Relaxed structures: amorphous Ge63Ti37 oxide

A learned potential made each cell by melting and quenching, and DFT then relaxed it at 0 K.

A cell of the glass, with its volume free (Ge21O66Ti12), relaxed in r2SCAN+rVV10:
99
Lattice="11.1546 0 0 0 11.1546 0 0 0 11.1546" pbc="T T T"
O 3.11 2.91 0.03
Ti 6.691 4.083 0.104
O 9.075 6.927 0.132
O 1.076 8.734 0.085
O 10.708 11.077 0.063
Ti 7.827 8.244 0.197
O 4.908 4.952 0.314
O 5.265 0.837 0.498
O 7.502 2.542 0.528
O 3.507 7.532 0.542
O 2.244 0.204 0.558
Ge 5.028 6.717 0.596
Ge 0.898 10.267 0.873
Ge 2.447 1.826 1.225
Ge 6.637 1.38 1.487
O 0.957 2.665 1.518
O 7.318 5.07 1.556
O 7.601 8.89 1.848
O 9.952 4.129 1.865
O 7.878 0.369 2.16
O 5.601 7.158 2.186
O 0.543 9.938 2.535
Ge 10.847 2.867 2.673
Ge 8.646 4.98 2.672
O 3.109 1.5 2.828
O 5.786 2.22 2.795
O 5.439 10.631 2.983
Ti 7.296 10.141 3.147
O 9.159 6.573 3.223
O 10.295 1.337 3.312
Ge 4.676 0.995 3.442
O 3.91 5.539 3.678
Ge 5.282 6.626 3.769
O 8.406 3.863 4.039
O 2.642 8.967 4.201
Ti 0.872 9.511 4.238
O 8.798 9.682 4.266
O 0.122 3.301 4.368
O 6.547 5.735 4.542
O 1.392 5.559 4.779
Ge 9.587 7.098 4.837
O 5.012 8.007 4.813
O 10.991 8.127 4.856
Ti 10.804 1.435 5.113
Ge 3.027 5.14 5.112
O 6.87 10.886 5.092
O 0.631 11.073 5.123
O 4.485 0.973 5.216
Ge 7.19 4.248 5.23
O 6.163 2.873 5.397
O 3.2 3.484 5.599
Ti 3.47 8.458 5.681
Ti 0.323 4.533 5.842
O 10.097 5.651 5.767
O 8.177 7.619 5.783
O 9.271 0.925 5.881
Ge 8.593 10.429 5.87
O 3.466 6.451 6.37
Ti 5.6 11.1 6.378
Ti 4.709 2.755 6.49
O 1.773 9.034 6.623
O 0.488 2.616 6.658
O 7.764 4.867 6.772
O 4.268 9.797 6.773
O 9.82 9.604 6.981
Ge 7.564 6.598 7.078
O 5.186 4.363 7.169
O 2.408 0.716 7.342
O 7.408 10.349 7.342
O 1.28 5.001 7.419
O 5.903 7.07 7.511
Ge 0.215 9.032 7.466
O 5.398 1.328 7.561
Ge 4.622 5.908 7.677
Ge 1.672 2.198 7.926
O 11.146 7.505 8.242
Ti 2.883 10.27 8.162
O 3.141 3.081 8.443
O 8.457 6.994 8.504
Ge 0.633 5.942 8.722
O 0.788 10.25 8.714
O 9.469 0.621 8.777
Ge 8.116 10.685 8.942
O 2.917 8.555 9.012
O 3.936 5.601 9.247
O 10.45 4.993 9.31
O 0.781 1.851 9.413
O 3.95 11.057 9.355
Ge 10.994 0.393 9.562
O 6.888 0.516 9.652
Ti 5.251 1.101 9.844
Ti 8.965 5.876 9.813
O 5.43 3.035 9.902
O 7.595 4.717 9.891
Ge 3.884 3.918 9.964
O 1.591 6.223 10.15
O 8.385 9.415 10.069
Ge 2.32 7.796 10.456
O 6.276 7.447 10.763

A cell of the glass, with its volume free (Ge21O68Ti13), relaxed in r2SCAN+rVV10:
102
Lattice="11.5788 0 0 0 11.5788 0 0 0 11.5788" pbc="T T T"
O 2.916 9.587 0.049
O 8.823 6.84 0.144
O 0.146 10.506 0.082
O 0.616 5.488 0.861
Ti 7.271 1.902 1.029
O 9.265 9.457 1.111
Ge 7.602 10.155 1.219
O 5.533 2.401 1.333
Ge 1.055 3.85 1.286
O 4.919 11.092 1.44
Ge 10.852 10.094 1.521
O 2.76 3.68 1.591
O 7.669 0.238 1.695
O 8.505 3.026 1.718
Ti 8.197 7.338 1.786
O 10.775 0.129 2.175
O 6.95 6.07 2.208
O 7.04 8.798 2.161
Ti 4.192 2.931 2.404
O 11.534 3.28 2.489
O 0.145 8.906 2.484
O 4.198 7.198 2.661
O 9.553 7.148 2.945
Ti 9.793 3.209 2.992
Ge 5.43 5.986 3.05
Ge 4.408 11.369 3.107
O 3.644 1.371 3.216
O 4.995 4.322 3.266
Ge 11.126 7.604 3.516
O 0.712 6.288 3.583
O 3.606 9.911 3.663
Ge 10.587 0.357 3.888
O 9.658 1.805 4.109
O 9.453 4.574 4.111
O 5.833 11.567 4.121
Ti 4.119 8.224 4.227
O 9.726 10.484 4.331
O 0.62 0.552 4.518
O 5.52 6.732 4.664
O 2.625 4.413 4.846
Ti 1.702 5.983 5.072
O 2.787 7.485 5.195
O 11.088 8.123 5.173
O 5.522 9.025 5.446
O 7.507 3.024 5.538
Ge 8.587 4.394 5.611
O 8.158 8.437 5.555
Ge 5.997 10.721 5.633
Ge 8.92 9.974 5.798
O 7.696 5.841 5.877
O 4.678 2.57 6.018
Ti 6.739 7.349 5.953
O 7.642 11.115 6.111
Ge 1.023 0.794 6.195
Ge 3.166 3.4 6.185
O 0.553 5.671 6.435
O 1.965 2.204 6.546
O 1.855 10.914 6.632
Ti 6.321 2.644 6.84
O 9.696 4.153 6.942
Ge 10.834 8.144 6.906
O 5.02 11.393 6.938
O 11.088 1.144 7.037
O 10.065 9.733 7.108
O 3.26 4.627 7.45
O 5.959 7.056 7.58
O 0.873 8.17 7.572
O 6.239 4.161 7.724
Ti 10.971 5.138 7.729
O 9.976 6.845 7.685
Ti 2.045 9.532 7.76
O 7.084 1.533 8.088
O 3.799 9.125 8.072
O 0.33 3.711 8.42
O 6.619 9.64 8.438
Ge 5.012 10.346 8.369
Ge 11.263 2.091 8.519
Ge 6.14 5.665 8.601
Ge 3.333 4.601 9.194
O 0.956 1.197 9.349
O 9.708 2.308 9.281
O 1.536 10.189 9.33
Ge 8.244 1.369 9.36
O 7.656 5.813 9.444
O 8.805 11.295 9.495
O 8.916 8.525 9.576
O 4.802 5.423 9.706
Ge 7.832 9.867 9.679
O 3.273 2.968 9.816
O 2.06 5.597 9.837
O 10.702 5.719 9.773
O 4.697 11.23 9.835
Ti 9.083 6.767 9.931
Ge 1.959 2.02 10.511
O 7.447 1.845 10.841
Ti 0.638 6.126 10.758
O 0.646 7.904 10.898
Ge 1.325 9.5 10.901
O 6.926 9.948 11.187
O 0.776 2.977 11.37
Ti 3.927 11.078 11.478
O 2.76 0.867 11.558

A cell of the glass, with its volume free (Ge21O66Ti12), relaxed in r2SCAN+rVV10:
99
Lattice="11.2219 0 0 0 11.2219 0 0 0 11.2219" pbc="T T T"
Ge 6.755 0.302 0.156
O 4.992 0.373 0.46
O 0.04 8.45 0.684
Ge 4.027 10.129 0.736
Ge 7.282 5.449 0.96
Ti 10.802 1.722 1.098
O 2.304 10.221 1.058
O 6.363 6.947 1.159
O 1.359 1.65 1.359
O 3.799 2.554 1.436
O 8.962 5.673 1.351
O 7.721 0.579 1.587
O 10.358 0.071 1.678
Ge 1.331 8.913 1.777
O 0.746 5.326 1.857
O 10.146 3.061 2.135
O 6.553 4.283 2.079
O 2.486 7.642 2.103
O 4.739 9.437 2.199
Ti 10.275 4.857 2.31
Ti 6.04 8.116 2.49
O 7.529 9.071 2.48
Ge 2.626 1.855 2.555
O 3.818 5.146 2.661
Ti 2.198 5.963 2.725
Ge 7.654 10.76 3.002
O 0.33 9.199 3.196
O 3.412 0.508 3.345
Ge 5.4 4.773 3.288
Ge 10.673 10.729 3.295
O 2.12 3.089 3.692
O 5.913 6.468 3.722
O 6.217 0.098 3.789
O 10.157 5.383 4.027
O 9.079 10.681 4.032
O 0.657 0.504 4.065
Ti 4.602 10.534 4.125
O 1.726 6.473 4.413
O 5.548 8.8 4.375
O 5.545 3.854 4.73
O 2.642 9.42 4.803
Ge 5.542 7.312 5.282
Ge 1.896 2.959 5.442
Ge 2.415 7.745 5.391
Ti 1.407 10.85 5.545
Ge 10.279 4.679 5.605
O 0.259 3.426 5.74
O 8.692 3.947 5.797
O 3.958 6.997 5.888
O 4.652 10.937 5.855
O 2.097 1.315 6.043
O 3.242 3.829 6.121
O 9.308 1.121 6.179
O 6.917 7.009 6.215
O 11.103 10.366 6.241
Ti 4.997 3.395 6.465
O 6.609 2.105 6.575
Ge 8.349 2.47 6.652
O 10.691 5.857 6.828
O 1.38 8.025 6.776
O 7.358 10.713 6.799
Ti 9.279 10.641 6.997
Ti 5.837 0.325 7.083
O 9.01 8.754 7.309
O 4.365 1.831 7.507
O 2.372 10.631 7.479
O 5.604 4.53 7.698
Ti 7.802 7.536 7.718
Ti 2.779 1.201 8.112
Ge 2.055 9.025 8.06
O 1.606 2.61 8.164
O 8.723 2.838 8.347
O 8.416 5.922 8.342
O 2.302 5.363 8.358
Ge 10.137 5.755 8.5
O 3.464 8.041 8.467
O 5.272 10.721 8.641
O 9.396 0.024 8.7
O 6.436 8.016 8.825
Ge 1.423 4.041 9.142
O 10.948 4.44 9.325
Ge 3.114 6.562 9.365
O 0.972 9.289 9.385
Ge 8.966 1.535 9.487
Ti 5.675 4.602 9.547
O 10.396 7.164 9.509
Ge 5.744 9.363 9.634
O 2.981 1.139 9.939
O 4.579 5.946 10.038
O 7.351 1.461 10.22
O 4.859 3.156 10.174
Ge 0.492 7.893 10.334
O 10.236 1.9 10.614
O 7.162 4.839 10.569
O 1.912 6.887 10.605
O 2.132 3.747 10.718
O 4.359 8.99 10.681
O 7 9.898 10.769
Ge 3.41 2.534 10.949

A cell of the glass, with its volume free (Ge21O66Ti12), relaxed in r2SCAN+rVV10:
99
Lattice="11.2598 0 0 0 11.2598 0 0 0 11.2598" pbc="T T T"
O 6.697 3.519 0.016
O 2.343 9.028 0.067
Ti 7.775 5.041 0.174
O 9.765 5.481 0.183
Ti 4.576 8.92 0.173
O 2.964 2.654 0.385
O 9.822 10.795 0.363
Ge 1.72 1.428 0.487
O 0.133 2.078 0.789
O 3.955 7.215 0.829
O 0.259 7.675 0.816
Ti 1.948 7.033 0.908
O 7.707 1.266 1.239
Ti 9.662 1.069 1.337
Ge 10.138 6.792 1.288
O 9.463 3.33 1.599
O 8.817 7.92 1.554
O 4.296 10.007 1.565
Ge 4.052 2.982 1.746
O 4.723 4.62 1.665
Ge 2.518 9.913 1.665
O 1.809 0.217 1.811
O 4.967 1.495 1.862
O 7.714 5.431 2.004
O 2.169 5.707 2.284
Ti 4.612 6.302 2.324
O 6.012 7.547 2.285
Ge 6.56 1.383 2.591
Ge 7.662 7.109 2.615
O 2.091 8.492 2.56
O 10.502 5.883 2.748
Ge 10.005 4.226 3.029
O 9.557 0.759 3.093
O 2.952 3.011 3.1
O 6.472 2.974 3.325
Ge 1.866 4.33 3.445
O 0.299 3.567 3.512
O 6.967 0.143 3.72
O 5.938 5.563 4.017
O 3.834 7.061 3.952
O 8.407 7.09 4.195
Ge 7.111 4.209 4.33
O 8.855 4.16 4.338
O 0.16 7.735 4.398
Ti 1.924 8.076 4.483
O 9.563 9.664 4.486
Ti 8.632 11.22 4.571
Ge 9.754 8.005 4.899
O 2.5 4.753 5.018
O 2.261 9.741 4.987
Ge 5.129 6.758 5.129
O 6.2 8.041 5.419
O 3.417 0.763 5.855
O 8.921 1.069 5.986
O 6.755 3.986 6.026
O 0.075 5.321 6.118
O 2.219 7.275 6.124
O 7.644 10.213 6.202
Ge 1.798 5.596 6.373
Ge 3.061 10.395 6.407
O 6.256 1.251 6.583
O 4.611 5.956 6.591
O 9.584 7.535 6.595
O 4.551 9.599 6.814
Ge 4.592 1.56 6.885
O 4.156 3.256 6.898
Ti 6.332 9.155 6.912
Ge 5.386 4.456 7.034
Ge 10.163 6.006 7.222
O 8.939 4.762 7.255
Ti 7.854 0.51 7.375
O 2.05 10.196 7.807
O 2.187 5.064 8.005
O 6.752 7.866 8.203
Ge 7.903 3.921 8.358
O 6.52 10.512 8.408
O 4.136 1.002 8.494
O 6.284 4.617 8.523
O 7.635 2.188 8.627
O 10.98 6.323 8.75
O 9.082 11.14 8.709
Ge 1.051 5.315 9.324
Ge 5.193 11.161 9.316
Ti 1.874 10.12 9.603
O 0.155 9.669 9.652
Ge 7.317 8.038 9.831
O 8.738 4.201 9.893
O 4.055 9.927 9.882
O 0.404 3.815 9.953
O 8.962 8.557 9.988
Ge 9.754 10.139 9.964
O 1.836 0.513 10.269
O 5.996 0.815 10.558
Ti 7.358 1.988 10.643
O 1.901 6.088 10.637
O 7.129 6.454 10.613
O 9.287 1.934 10.732
O 6.282 8.968 10.917
Ti 10.237 3.478 11.03

A cell of the glass, with its volume free (Ge21O68Ti13), relaxed in r2SCAN+rVV10:
102
Lattice="11.0256 0 0 0 11.0256 0 0 0 11.0256" pbc="T T T"
O 7.058 4.998 0.013
Ge 8.602 7.025 0.138
O 9.271 8.667 0.339
Ti 7.277 10.29 0.315
O 5.61 11.002 0.373
O 2.881 0.987 0.498
O 8.694 0.65 0.847
O 0.653 1.991 0.906
O 9.808 6.039 1.025
O 3.003 3.46 1.054
O 2.785 5.892 1.068
O 0.271 10.381 1.208
O 7.246 7.111 1.295
Ge 2.023 7.427 1.325
O 7.097 2.693 1.436
Ge 6.687 5.486 1.676
O 3.196 8.696 1.724
O 7.212 9.622 1.997
Ti 10.356 0.675 2.054
Ti 2.304 1.914 2.125
O 5.111 5.068 2.172
Ti 3.379 4.63 2.565
O 0.782 7.21 2.647
Ge 10.238 6.365 2.707
O 3.506 0.407 2.91
O 9.427 2.367 2.939
O 1.487 3.805 2.986
O 7.663 4.746 2.995
Ti 7.621 2.756 3.148
O 0.771 1.34 3.223
Ge 3.4 9.682 3.182
O 9.45 10.638 3.22
O 3.682 2.783 3.311
O 6.815 0.942 3.429
Ge 7.736 10.373 3.473
O 3.013 6.033 3.626
Ti 0.058 3.104 3.748
O 10.144 4.87 3.733
O 8.956 7.028 3.739
Ti 4.94 1.5 3.867
O 4.92 9.434 4.011
O 2.139 9.096 4.224
O 5.966 3.076 4.353
Ge 8.493 5.473 4.62
Ti 2.105 7.282 4.554
O 7.319 9.701 5.027
O 8.305 3.487 5.212
O 0.609 6.544 5.241
O 4.793 0.705 5.422
O 10.334 8.919 5.54
O 9.011 0.69 5.61
O 10.965 2.863 5.555
O 6.987 5.573 5.603
Ti 5.552 10.038 5.639
O 3.231 7.138 5.948
Ti 6.178 3.891 6.044
Ge 9.378 2.354 6.092
O 9.192 6.223 6.32
Ge 10.566 7.371 6.312
Ge 9.8 10.358 6.406
O 4.561 4.587 6.45
O 4.657 9.17 6.888
O 0.255 0.081 6.995
O 6.339 2.422 7.119
Ge 3.487 5.814 7.052
O 1.982 4.973 7.333
O 6.924 7.823 7.518
O 6.605 10.775 7.462
O 2.014 9.053 7.687
O 9.011 9.512 7.72
O 8.941 2.337 7.773
Ti 7.863 6.34 7.757
O 0.085 7.143 7.967
O 6.759 4.93 8.161
Ge 3.632 8.573 8.168
O 10.406 4.459 8.314
Ge 7.365 9.384 8.253
Ge 0.738 5.559 8.424
O 3.892 6.854 8.433
Ge 1.068 10.365 8.352
Ge 6.356 1.299 8.471
O 4.709 0.934 8.984
Ge 10.014 2.923 9.041
O 0.018 1.577 9.327
O 2.168 0.256 9.361
O 8.544 6.66 9.427
O 10.827 9.847 9.431
O 7.601 0.679 9.707
O 2.201 3.07 9.663
Ge 6.096 4.409 9.712
O 4.03 9.299 9.71
O 6.455 2.701 9.836
O 4.428 4.743 9.798
O 7.069 9.091 9.941
O 1.366 5.592 10.018
Ti 4.087 11.008 10.349
Ge 1.486 1.634 10.37
O 9.092 3.211 10.495
Ti 2.78 4.516 10.559
Ge 7.871 2.046 10.96
O 1.151 8.01 10.967
Ge 10.912 9.206 11.017

A cell of the glass, with its volume free (Ge21O66Ti12), relaxed in r2SCAN+rVV10:
99
Lattice="10.861 0 0 0 10.861 0 0 0 10.861" pbc="T T T"
O 3.733 5.052 0.122
O 10.596 2.551 0.165
O 1.882 7.585 0.187
Ti 6.059 1.223 0.416
Ge 5.291 4.22 0.397
O 1.592 10.574 0.428
O 0.908 4.885 0.641
O 9.48 0.304 1.042
O 4.125 0.376 0.976
O 5.271 2.696 1.222
O 8.778 4.483 1.229
O 6.787 10.625 1.16
Ge 10.407 3.869 1.266
O 6.142 5.428 1.281
Ti 7.821 5.993 1.267
O 4.422 7.562 1.31
Ti 1.014 6.95 1.717
Ge 8.264 10.453 2.076
O 10.419 6.124 2.537
O 8.947 8.907 2.518
O 2.44 6.328 2.575
O 0.823 8.524 2.604
Ge 3.675 0.041 2.68
O 7.751 6.615 2.938
Ge 3.729 7.506 2.908
O 2.141 0.811 2.977
O 10.642 3.461 2.976
O 3.449 9.247 3.23
O 6.441 9.093 3.362
O 7.918 0.406 3.613
O 5.021 0.647 3.63
Ge 10.332 8.928 3.605
Ge 10.536 4.986 3.883
Ge 6.583 7.415 3.912
O 4.956 6.807 3.956
O 10.492 10.6 4.163
Ti 6.14 10.404 4.55
Ti 1.434 0.88 4.677
O 1.169 4.985 4.774
O 2.504 7.6 4.785
O 9.141 5.272 4.902
O 10.171 7.811 4.962
Ti 9.096 0.816 5.106
O 8.31 2.436 5.195
O 2.627 2.142 5.264
O 6.368 4.629 5.514
O 7.295 7.538 5.496
O 4.916 9.406 5.459
O 10.805 1.722 5.56
Ge 3.226 9.003 5.624
O 2.074 10.302 5.587
Ge 2.118 6.108 5.695
O 3.651 5.391 6.021
Ge 8.912 7.025 5.955
O 7.506 10.585 6.011
Ti 8.015 4 6.064
O 9.684 0.162 6.905
O 4.364 0.825 6.919
Ge 3.124 2.124 6.937
Ti 5.138 4.766 6.863
O 0.979 6.504 6.988
O 9.877 3.479 7.121
O 8.696 5.747 7.184
O 3.32 8.181 7.221
O 8.978 8.258 7.385
Ge 8.366 9.939 7.449
Ti 10.611 1.783 7.518
O 7.043 3.428 7.549
O 1.561 1.781 7.731
O 4.01 3.431 7.664
O 5.615 6.362 7.665
Ge 4.86 7.874 8.045
O 5.745 9.432 8.007
Ti 10.001 4.926 8.324
Ge 4.818 0.026 8.398
Ge 1.256 7.176 8.616
O 1.176 8.931 8.652
O 8.884 1.865 8.795
O 0.811 4.171 8.85
O 10.46 6.687 9.14
Ge 7.573 3.169 9.238
O 2.528 6.086 9.228
O 8.244 9.789 9.186
O 3.274 10.756 9.226
O 10.697 0.441 9.393
O 5.733 1.031 9.495
O 8.821 4.426 9.519
Ti 9.055 8.063 9.568
O 6.047 4.003 9.714
O 4.55 7.882 9.738
Ti 2.015 4.243 10.115
Ge 0.593 9.84 10.056
Ge 9.442 1.326 10.461
O 2.646 2.515 10.476
Ge 2.821 0.792 10.664
O 8.029 7.155 10.665
O 10.24 8.768 10.743
O 7.704 2.122 10.85
Ge 3.536 6.924 10.766
